Relaxed structures: Fd-3m TiW(100) [bcc (100)] on Pnma NiSi(001)

5 cells of TiW(100) on 6 of NiSi(001), with [031] along [010]; the film is strained by +1.9% and −0.4% in the plane and −1.0% along its normal. The learned potential PET-MAD placed the film on the substrate, for up to three pairs of terminations. DFT then relaxed up to 6 Å on each side of the interface, with the rest of the substrate held and the rest of the film rigid, and the same atoms of each slab alone.

The interface (60 Ni, 60 Si, 40 Ti and 40 W atoms), relaxed in r2SCAN+rVV10:
200
Lattice="9.9855 0 0 0 10.218 0 0 0 38.4" pbc="T T F"
Si 2.498 0.936 6.653
Si 5.826 0.936 6.653
Si 9.155 0.936 6.653
Si 2.498 6.045 6.653
Si 5.826 6.045 6.653
Si 9.155 6.045 6.653
Ni 0.832 2.421 7.07
Ni 4.16 2.421 7.07
Ni 7.489 2.421 7.07
Ni 0.832 7.53 7.07
Ni 4.16 7.53 7.07
Ni 7.489 7.53 7.07
Ni 0.833 5.022 7.732
Ni 4.161 5.022 7.732
Ni 7.49 5.022 7.732
Ni 0.833 10.131 7.732
Ni 4.161 10.131 7.732
Ni 7.49 10.131 7.732
Si 2.496 3.463 8.207
Si 5.825 3.463 8.207
Si 9.153 3.463 8.207
Si 2.496 8.572 8.207
Si 5.825 8.572 8.207
Si 9.153 8.572 8.207
Si 0.832 1.612 9.225
Si 4.161 1.612 9.225
Si 7.489 1.612 9.225
Si 0.832 6.721 9.225
Si 4.161 6.721 9.225
Si 7.489 6.721 9.225
Ni 2.496 0.024 9.78
Ni 5.825 0.024 9.78
Ni 9.153 0.024 9.78
Ni 2.496 5.133 9.78
Ni 5.825 5.133 9.78
Ni 9.153 5.133 9.78
Ni 2.496 2.599 10.44
Ni 5.825 2.599 10.44
Ni 9.153 2.599 10.44
Ni 2.496 7.708 10.44
Ni 5.825 7.708 10.44
Ni 9.153 7.708 10.44
Si 0.833 4.193 11.037
Si 4.161 4.193 11.037
Si 7.49 4.193 11.037
Si 0.833 9.302 11.037
Si 4.161 9.302 11.037
Si 7.49 9.302 11.037
Si 2.496 0.914 11.952
Si 5.825 0.914 11.952
Si 9.153 0.914 11.952
Si 2.496 6.023 11.952
Si 5.825 6.023 11.952
Si 9.153 6.023 11.952
Ni 0.832 2.513 12.54
Ni 4.161 2.513 12.54
Ni 7.489 2.513 12.54
Ni 0.832 7.622 12.54
Ni 4.161 7.622 12.54
Ni 7.489 7.622 12.54
Ni 0.832 5.068 13.223
Ni 4.161 5.068 13.223
Ni 7.489 5.068 13.223
Ni 0.832 10.177 13.223
Ni 4.161 10.177 13.223
Ni 7.489 10.177 13.223
Si 2.496 3.469 13.811
Si 5.825 3.469 13.811
Si 9.153 3.469 13.811
Si 2.496 8.578 13.811
Si 5.825 8.578 13.811
Si 9.153 8.578 13.811
Si 0.837 1.653 14.719
Si 7.532 6.719 14.703
Si 4.155 1.644 14.776
Si 7.501 1.62 14.773
Si 4.174 6.732 14.768
Si 0.766 6.752 14.774
Ni 2.482 0.015 15.311
Ni 5.77 0.037 15.345
Ni 9.195 0.047 15.263
Ni 5.865 5.162 15.302
Ni 2.383 5.139 15.401
Ni 9.146 5.11 15.424
Ni 5.933 7.78 15.911
Ni 5.863 2.587 16.016
Ni 9.187 2.58 16.037
Ni 2.463 2.664 15.978
Ni 2.49 7.623 15.976
Ni 9.055 7.643 16.053
Si 4.164 4.214 16.557
Si 0.848 9.037 16.578
Si 4.124 9.101 16.629
Si 7.52 9.345 16.576
Si 7.484 4.241 16.783
Si 0.741 4.271 16.824
Si 2.377 0.977 17.396
Si 5.75 6.21 17.398
Si 9.538 0.719 17.478
Si 5.837 0.933 17.617
Si 2.442 5.937 17.701
Si 9.078 6.099 17.957
Ni 0.855 2.475 18.144
Ni 4.187 2.519 18.055
Ni 7.369 7.636 18.085
Ni 7.6 2.495 18.173
Ni 3.465 7.743 18.419
Ni 9.564 8.601 18.394
Ni 7.721 0.059 18.599
Ni 4.366 5.116 18.641
Ni 3.944 10.212 18.55
Ni 7.056 5.198 18.93
Ni 0.787 4.876 19.066
Si 2.919 3.706 19.54
Si 1.451 8.149 19.477
Ni 1.886 0.744 19.598
Si 5.975 3.111 19.574
Si 9.239 1.933 19.673
Si 5.633 9.784 19.808
Ti 5.474 7.23 19.932
Si 7.738 8.646 20.129
W 9.445 6.806 20.527
Ti 2.543 6.085 20.582
Ti 4.139 1.635 20.708
Ti 8.277 4.038 20.716
Ti 0.013 9.931 20.698
W 3.342 9.044 20.83
W 7.244 1.075 20.916
W 1.175 2.846 20.938
W 5.121 4.936 21.071
Ti 7.261 6.144 22.167
Ti 1.226 7.95 22.245
W 0.294 4.955 22.281
W 2.212 0.792 22.398
Ti 9.213 1.902 22.396
W 6.216 2.93 22.409
Ti 3.198 3.865 22.369
Ti 5.332 9.948 22.389
W 4.252 6.987 22.472
W 8.229 9.018 22.54
W 4.221 1.842 23.948
Ti 1.223 2.898 23.913
W 8.24 3.974 23.907
Ti 5.282 4.915 23.944
W 2.228 5.953 23.915
Ti 9.265 6.917 23.88
Ti 3.216 9.026 23.911
W 0.248 10.025 23.927
Ti 7.225 0.909 23.967
W 6.251 7.981 23.999
Ti 2.223 0.84 25.509
W 9.235 1.882 25.535
Ti 6.24 2.893 25.514
W 3.239 3.908 25.531
Ti 0.245 4.944 25.493
W 7.257 5.958 25.52
Ti 4.221 6.975 25.507
W 1.24 7.981 25.509
Ti 8.255 9.017 25.504
W 5.223 10.051 25.537
W 7.234 0.848 27.074
Ti 4.238 1.869 27.074
W 1.243 2.891 27.074
Ti 8.232 3.913 27.074
W 5.237 4.935 27.074
Ti 2.241 5.956 27.074
W 9.231 6.978 27.074
Ti 6.235 8 27.074
W 3.24 9.022 27.074
Ti 0.244 10.044 27.074
W 2.241 0.847 28.629
W 6.235 2.891 28.629
W 0.243 4.934 28.629
W 4.238 6.978 28.629
W 8.232 9.022 28.629
Ti 9.227 1.868 28.667
Ti 3.236 3.912 28.667
Ti 7.23 5.955 28.667
Ti 1.239 7.999 28.667
Ti 5.233 10.043 28.667
Ti 7.232 0.847 30.249
W 4.238 1.868 30.23
Ti 1.241 2.891 30.249
W 8.233 3.911 30.23
Ti 5.235 4.934 30.249
W 2.241 5.955 30.23
Ti 9.229 6.978 30.249
W 6.236 7.999 30.23
Ti 3.238 9.022 30.249
W 0.244 10.042 30.23
W 9.231 1.864 31.56
W 3.24 3.908 31.56
W 7.234 5.951 31.56
W 1.243 7.995 31.56
W 5.237 10.039 31.56
Ti 2.245 0.854 31.804
Ti 6.239 2.898 31.804
Ti 0.248 4.941 31.804
Ti 4.242 6.985 31.804
Ti 8.236 9.028 31.804

The strained slab of Fd-3m TiW(100) [bcc (100)] alone (40 Ti and 40 W atoms), relaxed in r2SCAN+rVV10:
80
Lattice="9.9855 0 0 0 10.218 0 0 0 25.6" pbc="T T F"
Ti 4.242 1.882 7.322
Ti 8.236 3.926 7.322
Ti 2.245 5.97 7.322
Ti 6.239 8.013 7.322
Ti 0.248 10.057 7.322
W 7.238 0.859 7.581
W 1.247 2.903 7.581
W 5.241 4.946 7.581
W 9.236 6.99 7.581
W 3.244 9.033 7.581
Ti 9.235 1.881 8.818
Ti 3.244 3.925 8.818
Ti 7.238 5.969 8.818
Ti 1.247 8.012 8.818
Ti 5.241 10.056 8.818
W 2.245 0.859 8.873
W 6.24 2.903 8.873
W 0.248 4.947 8.873
W 4.242 6.99 8.873
W 8.237 9.034 8.873
Ti 7.238 0.859 10.408
W 4.243 1.881 10.431
Ti 1.247 2.903 10.408
W 8.237 3.925 10.431
Ti 5.241 4.947 10.408
W 2.245 5.968 10.431
Ti 9.235 6.99 10.408
W 6.24 8.012 10.431
Ti 3.244 9.034 10.408
W 0.248 10.056 10.431
Ti 2.245 0.859 12.023
W 9.235 1.881 12.03
Ti 6.24 2.903 12.023
W 3.244 3.925 12.03
Ti 0.248 4.946 12.023
W 7.238 5.968 12.03
Ti 4.243 6.99 12.023
W 1.247 8.012 12.03
Ti 8.237 9.034 12.023
W 5.241 10.056 12.03
W 7.238 0.859 13.577
Ti 4.242 1.881 13.577
W 1.247 2.903 13.577
Ti 8.237 3.925 13.577
W 5.241 4.946 13.577
Ti 2.245 5.968 13.577
W 9.235 6.99 13.577
Ti 6.239 8.012 13.577
W 3.244 9.034 13.577
Ti 0.248 10.055 13.577
W 2.245 0.859 15.132
W 6.239 2.903 15.132
W 0.248 4.946 15.132
W 4.242 6.99 15.132
W 8.236 9.033 15.132
Ti 9.231 1.88 15.171
Ti 3.24 3.923 15.171
Ti 7.234 5.967 15.171
Ti 1.243 8.011 15.171
Ti 5.237 10.054 15.171
W 4.242 1.88 16.734
W 8.237 3.923 16.734
W 2.245 5.967 16.734
W 6.24 8.01 16.734
W 0.248 10.054 16.734
Ti 7.236 0.859 16.753
Ti 1.245 2.903 16.753
Ti 5.239 4.946 16.753
Ti 9.233 6.99 16.753
Ti 3.242 9.033 16.753
W 9.235 1.876 18.064
W 3.244 3.92 18.064
W 7.238 5.963 18.064
W 1.247 8.007 18.064
W 5.241 10.05 18.064
Ti 2.249 0.866 18.307
Ti 6.243 2.909 18.307
Ti 0.252 4.953 18.307
Ti 4.246 6.996 18.307
Ti 8.24 9.04 18.307
